Relaxed structures from a DFT study of Ir(Me-amd) adsorbed on Al/Ir-terminated IrAl(110)

They can include metastable forms and reference structures, such as a clean host or a free molecule. Learned potentials proposed many of the starting structures, and made any amorphous part.

A slab (Al32C4H9Ir33N2), relaxed in rev-vdW-DF2 with the first 32 atoms held:
80
Lattice="10.4141 0 0 -3.4714 9.8185 0 0 0 25" pbc="T T F"
Ir 0.868 1.227 6
Al 3.471 1.227 6
Ir 6.075 1.227 6
Al 8.678 1.227 6
Al 0 3.682 6
Ir 2.603 3.682 6
Al 5.207 3.682 6
Ir 7.81 3.682 6
Ir -0.868 6.136 6
Al 1.736 6.136 6
Ir 4.339 6.136 6
Al 6.943 6.136 6
Al -1.736 8.591 6
Ir 0.868 8.591 6
Al 3.471 8.591 6
Ir 6.075 8.591 6
Al 0 0 8.126
Ir 2.603 0 8.126
Al 5.207 0 8.126
Ir 7.81 0 8.126
Ir -0.868 2.455 8.126
Al 1.736 2.455 8.126
Ir 4.339 2.455 8.126
Al 6.943 2.455 8.126
Al -1.736 4.909 8.126
Ir 0.868 4.909 8.126
Al 3.471 4.909 8.126
Ir 6.075 4.909 8.126
Ir -2.603 7.364 8.126
Al 0 7.364 8.126
Ir 2.603 7.364 8.126
Al 5.207 7.364 8.126
Ir 0.871 1.232 10.195
Ir 6.098 1.212 10.201
Ir 2.604 3.683 10.197
Ir 7.81 3.681 10.197
Ir 4.336 6.132 10.194
Ir -0.89 6.153 10.201
Ir 0.867 8.591 10.197
Ir 6.075 8.591 10.213
Al 3.486 1.235 10.253
Al 8.676 1.224 10.314
Al 0.002 3.699 10.253
Al 5.205 3.664 10.251
Al 1.72 6.128 10.251
Al 6.946 6.141 10.312
Al -1.738 8.588 10.314
Al 3.474 8.596 10.312
Ir 2.677 0.054 12.273
Ir 4.357 2.445 12.275
Ir -0.841 2.541 12.273
Ir 6.049 4.821 12.271
Ir 0.853 4.923 12.275
Ir 2.529 7.31 12.271
Ir 7.778 7.39 12.359
Ir 4.375 9.797 12.359
Al 0.15 0.212 12.48
Al 6.965 2.404 12.489
Al 3.431 4.852 12.55
Al 8.659 4.958 12.482
Al 5.058 7.153 12.471
Al -0.056 7.368 12.489
Al 1.788 9.816 12.482
Al 1.778 2.514 12.551
Ir 6.067 8.58 14.052
H 7.524 5.788 15.697
H 2.944 8.971 15.695
H 7.159 0.763 15.772
H -1.646 7.052 15.78
N 6.81 7.761 15.819
N 5.042 9.001 15.817
C 7.781 6.756 16.165
C 3.76 9.555 16.161
C 5.788 8.183 16.568
H 7.854 6.61 17.255
H 3.597 9.576 17.251
H 4.843 6.893 17.993
C 5.5 7.778 17.977
H 6.423 7.524 18.511
H 4.992 8.584 18.522

A slab (Al32C4H9Ir33N2), relaxed in rev-vdW-DF2 with the first 32 atoms held:
80
Lattice="10.4141 0 0 -3.4714 9.8185 0 0 0 25" pbc="T T F"
Ir 0.868 1.227 6
Al 3.471 1.227 6
Ir 6.075 1.227 6
Al 8.678 1.227 6
Al 0 3.682 6
Ir 2.603 3.682 6
Al 5.207 3.682 6
Ir 7.81 3.682 6
Ir -0.868 6.136 6
Al 1.736 6.136 6
Ir 4.339 6.136 6
Al 6.943 6.136 6
Al -1.736 8.591 6
Ir 0.868 8.591 6
Al 3.471 8.591 6
Ir 6.075 8.591 6
Al 0 0 8.126
Ir 2.603 0 8.126
Al 5.207 0 8.126
Ir 7.81 0 8.126
Ir -0.868 2.455 8.126
Al 1.736 2.455 8.126
Ir 4.339 2.455 8.126
Al 6.943 2.455 8.126
Al -1.736 4.909 8.126
Ir 0.868 4.909 8.126
Al 3.471 4.909 8.126
Ir 6.075 4.909 8.126
Ir -2.603 7.364 8.126
Al 0 7.364 8.126
Ir 2.603 7.364 8.126
Al 5.207 7.364 8.126
Ir 0.895 1.195 10.206
Al 8.671 1.218 10.238
Ir 6.04 1.253 10.222
Ir 2.638 3.656 10.223
Ir 7.817 3.681 10.193
Ir -0.851 6.126 10.193
Ir 4.346 6.136 10.194
Al 6.959 6.139 10.234
Ir 0.837 8.607 10.213
Ir 6.083 8.584 10.193
Al 3.472 1.221 10.31
Al 0.008 3.692 10.32
Al 5.218 3.693 10.324
Al 1.737 6.13 10.296
Al -1.731 8.574 10.305
Al 3.475 8.599 10.263
Ir 7.831 0.017 12.269
Ir 9.48 2.382 12.264
Ir 6.181 4.971 12.273
Ir 7.803 7.307 12.272
Ir 2.629 7.406 12.268
Al 1.559 2.327 12.398
Ir 4.338 2.387 12.432
Al 6.934 2.477 12.449
Ir 0.91 4.925 12.362
Al 0.009 7.305 12.447
Ir -0.796 9.807 12.424
Al 1.811 9.797 12.442
Al -1.652 4.885 12.536
Al 3.643 5.093 12.47
Al 6.935 9.751 12.463
Al 5.228 7.414 12.56
Ir 2.577 3.675 14.007
N 2.759 0.262 14.535
N 4.099 2.245 14.586
H -1.725 8.249 14.704
H 5.68 3.601 14.829
C 3.337 1.247 15.2
C -1.488 9.114 15.331
C 5.234 2.767 15.383
H 5.994 1.976 15.524
H -2.446 9.557 15.66
H -0.927 8.769 16.213
H 4.922 3.147 16.366
C 3.196 1.324 16.704
H 2.193 1.013 17.016
H 3.349 2.346 17.061
H 3.925 0.668 17.209

A slab (Al32C4H9Ir33N2), relaxed in rev-vdW-DF2 with the first 32 atoms held:
80
Lattice="10.4141 0 0 -3.4714 9.8185 0 0 0 25" pbc="T T F"
Ir 0.868 1.227 6
Al 3.471 1.227 6
Ir 6.075 1.227 6
Al 8.678 1.227 6
Al 0 3.682 6
Ir 2.603 3.682 6
Al 5.207 3.682 6
Ir 7.81 3.682 6
Ir -0.868 6.136 6
Al 1.736 6.136 6
Ir 4.339 6.136 6
Al 6.943 6.136 6
Al -1.736 8.591 6
Ir 0.868 8.591 6
Al 3.471 8.591 6
Ir 6.075 8.591 6
Al 0 0 8.126
Ir 2.603 0 8.126
Al 5.207 0 8.126
Ir 7.81 0 8.126
Ir -0.868 2.455 8.126
Al 1.736 2.455 8.126
Ir 4.339 2.455 8.126
Al 6.943 2.455 8.126
Al -1.736 4.909 8.126
Ir 0.868 4.909 8.126
Al 3.471 4.909 8.126
Ir 6.075 4.909 8.126
Ir -2.603 7.364 8.126
Al 0 7.364 8.126
Ir 2.603 7.364 8.126
Al 5.207 7.364 8.126
Ir 0.864 1.222 10.194
Ir 6.053 1.244 10.201
Ir 2.603 3.682 10.213
Ir 7.81 3.681 10.197
Ir -0.845 6.121 10.201
Ir 4.342 6.141 10.196
Ir 0.867 8.59 10.197
Ir 6.075 8.592 10.197
Al 3.475 1.232 10.312
Al 8.662 1.219 10.251
Al 0.003 3.687 10.312
Al 5.205 3.679 10.314
Al 1.733 6.133 10.314
Al 6.958 6.144 10.253
Al -1.738 8.573 10.251
Al 3.474 8.608 10.253
Ir 7.795 0.013 12.275
Ir 9.471 2.401 12.27
Ir 6.147 4.963 12.274
Ir -2.586 7.354 12.275
Ir 2.63 7.45 12.274
Ir -0.894 9.73 12.27
Ir 4.307 2.482 12.359
Ir 0.904 4.888 12.359
Al 5.188 0.049 12.481
Al 1.587 2.244 12.468
Al 6.887 2.459 12.49
Al -1.683 4.907 12.481
Al 3.62 5.12 12.484
Al 0.023 7.313 12.49
Al 6.902 9.761 12.55
Al 5.249 7.423 12.551
Ir 2.593 3.666 14.054
H 3.963 0.809 15.654
H -0.558 3.989 15.651
H 5.242 2.037 15.764
N 3.305 2.801 15.812
N 1.539 4.044 15.813
H 0.164 5.608 15.769
C 4.246 1.762 16.14
C 0.242 4.576 16.142
C 2.26 3.191 16.547
H 4.312 1.594 17.228
H 0.06 4.577 17.229
H 1.291 1.812 17.867
C 1.924 2.713 17.922
H 2.831 2.454 18.482
H 1.373 3.478 18.482

A slab (Al32C4H9Ir33N2), relaxed in rev-vdW-DF2 with the first 32 atoms held:
80
Lattice="10.4141 0 0 -3.4714 9.8185 0 0 0 25" pbc="T T F"
Ir 0.868 1.227 6
Al 3.471 1.227 6
Ir 6.075 1.227 6
Al 8.678 1.227 6
Al 0 3.682 6
Ir 2.603 3.682 6
Al 5.207 3.682 6
Ir 7.81 3.682 6
Ir -0.868 6.136 6
Al 1.736 6.136 6
Ir 4.339 6.136 6
Al 6.943 6.136 6
Al -1.736 8.591 6
Ir 0.868 8.591 6
Al 3.471 8.591 6
Ir 6.075 8.591 6
Al 0 0 8.126
Ir 2.603 0 8.126
Al 5.207 0 8.126
Ir 7.81 0 8.126
Ir -0.868 2.455 8.126
Al 1.736 2.455 8.126
Ir 4.339 2.455 8.126
Al 6.943 2.455 8.126
Al -1.736 4.909 8.126
Ir 0.868 4.909 8.126
Al 3.471 4.909 8.126
Ir 6.075 4.909 8.126
Ir -2.603 7.364 8.126
Al 0 7.364 8.126
Ir 2.603 7.364 8.126
Al 5.207 7.364 8.126
Ir 0.868 1.228 10.197
Ir 6.075 1.227 10.197
Ir 2.6 3.677 10.195
Ir 7.788 3.698 10.201
Ir -0.869 6.136 10.197
Ir 4.339 6.136 10.213
Ir 0.891 8.576 10.201
Ir 6.078 8.596 10.195
Al 3.469 1.21 10.251
Al 8.681 1.244 10.253
Al -0.016 3.674 10.251
Al 5.21 3.686 10.312
Al 1.738 6.141 10.312
Al 6.94 6.133 10.314
Al -1.721 8.599 10.253
Al 3.469 8.588 10.314
Ir 7.837 0.087 12.273
Ir 4.313 2.366 12.271
Ir 9.531 2.468 12.275
Ir 0.793 4.855 12.271
Ir -2.531 7.418 12.273
Ir -0.85 9.808 12.275
Ir 6.042 4.935 12.36
Ir 2.639 7.342 12.359
Al 1.695 2.397 12.55
Al 6.923 2.504 12.482
Al 3.322 4.698 12.472
Al 8.622 4.914 12.489
Al 0.053 7.362 12.482
Al 5.357 7.576 12.48
Al 1.758 9.768 12.489
Al 0.042 0.059 12.551
Ir 4.331 6.127 14.052
H 5.776 3.332 15.706
H 1.208 6.535 15.693
H 7.026 4.59 15.781
N 5.072 5.309 15.82
N 3.306 6.551 15.817
H 1.961 8.141 15.77
C 6.038 4.301 16.169
C 2.027 7.114 16.16
C 4.05 5.735 16.568
H 1.864 7.136 17.249
H 6.113 4.16 17.259
H 3.125 4.433 17.995
C 3.763 5.331 17.979
H 4.689 5.098 18.518
H 3.237 6.129 18.517

A slab (Al32C4H9Ir33N2), relaxed in rev-vdW-DF2 with the first 32 atoms held:
80
Lattice="10.4141 0 0 -3.4714 9.8185 0 0 0 25" pbc="T T F"
Ir 0.868 1.227 6
Al 3.471 1.227 6
Ir 6.075 1.227 6
Al 8.678 1.227 6
Al 0 3.682 6
Ir 2.603 3.682 6
Al 5.207 3.682 6
Ir 7.81 3.682 6
Ir -0.868 6.136 6
Al 1.736 6.136 6
Ir 4.339 6.136 6
Al 6.943 6.136 6
Al -1.736 8.591 6
Ir 0.868 8.591 6
Al 3.471 8.591 6
Ir 6.075 8.591 6
Al 0 0 8.126
Ir 2.603 0 8.126
Al 5.207 0 8.126
Ir 7.81 0 8.126
Ir -0.868 2.455 8.126
Al 1.736 2.455 8.126
Ir 4.339 2.455 8.126
Al 6.943 2.455 8.126
Al -1.736 4.909 8.126
Ir 0.868 4.909 8.126
Al 3.471 4.909 8.126
Ir 6.075 4.909 8.126
Ir -2.603 7.364 8.126
Al 0 7.364 8.126
Ir 2.603 7.364 8.126
Al 5.207 7.364 8.126
Ir 0.869 1.228 10.197
Ir 6.075 1.228 10.213
Ir 2.626 3.665 10.201
Ir 7.814 3.687 10.194
Ir -0.868 6.136 10.197
Ir 4.34 6.137 10.197
Ir 0.865 8.587 10.196
Ir 6.052 8.606 10.201
Al 3.474 1.231 10.314
Al 8.675 1.223 10.312
Al 0.016 3.69 10.251
Al 5.204 3.678 10.312
Al 1.733 6.12 10.253
Al 6.945 6.154 10.251
Al -1.751 8.583 10.253
Al 3.474 8.595 10.314
Ir -0.793 2.509 12.271
Ir 0.883 4.896 12.275
Ir 6.101 4.998 12.271
Ir 2.577 7.277 12.273
Ir 7.793 7.374 12.275
Ir -0.94 9.764 12.273
Ir 7.775 0.021 12.359
Ir 4.371 2.428 12.359
Al 10.361 0.002 12.481
Al 1.792 2.45 12.49
Al 7.092 2.665 12.47
Al 3.491 4.86 12.482
Al -1.695 4.966 12.55
Al 5.184 7.415 12.49
Al 1.586 9.607 12.482
Al -0.042 7.305 12.551
Ir 6.084 1.24 14.053
H 9.218 0.874 15.681
H 4.667 4.061 15.68
N 7.12 0.836 15.816
N 5.355 2.079 15.816
H 3.407 2.814 15.775
H 5.011 9.079 15.769
C 8.408 0.288 16.154
C 4.398 3.099 16.156
C 6.386 1.668 16.56
H 8.577 0.272 17.243
H 4.329 3.255 17.245
H 7.344 2.993 17.944
C 6.694 2.103 17.957
H 7.217 1.312 18.508
H 5.778 2.361 18.501
